Relaxed crystal structures

BaCu2GeTe4 (Ama2), relaxed in r2SCAN+rVV10:
{"group": "Ama2", "cell": {"a": 11.737, "b": 11.945, "c": 6.91}, "sites": [["Ba", "4a", 0, 0, 0], ["Cu", "8c", 0.1352, 0.2438, 0.6066], ["Ge", "4b", 0.25, 0.2503, 1.0201], ["Te", "4b", 0.25, 0.0795, 0.7698], ["Te", "4b", 0.25, 0.4131, 0.7669], ["Te", "8c", 0.074, 0.2436, 0.2534]]}

Tl2SnTe3 (Pnma), relaxed in r2SCAN+rVV10:
{"group": "Pnma", "cell": {"a": 8.497, "b": 22.323, "c": 8.564}, "sites": [["Tl", "8d", 0.221, 0.1694, 0.0065], ["Tl", "8d", 0.2409, 0.0135, 0.9819], ["Sn", "8d", 0.2191, 0.1641, 0.5026], ["Te", "4c", 0.046, 0.25, 0.6738], ["Te", "4c", 0.3908, 0.25, 0.3277], ["Te", "8d", 0.0356, 0.0916, 0.3149], ["Te", "8d", 0.0803, 0.5991, 0.1896]]}

MgCd3Te4 (I-42m), relaxed in r2SCAN+rVV10:
{"group": "I-42m", "cell": {"a": 6.496, "c": 12.996}, "sites": [["Mg", "2a", 0, 0, 0], ["Cd", "2b", 0, 0, 0.5], ["Cd", "4d", 0, 0.5, 0.25], ["Te", "8i", 0.2528, 0.2528, 0.3763]]}
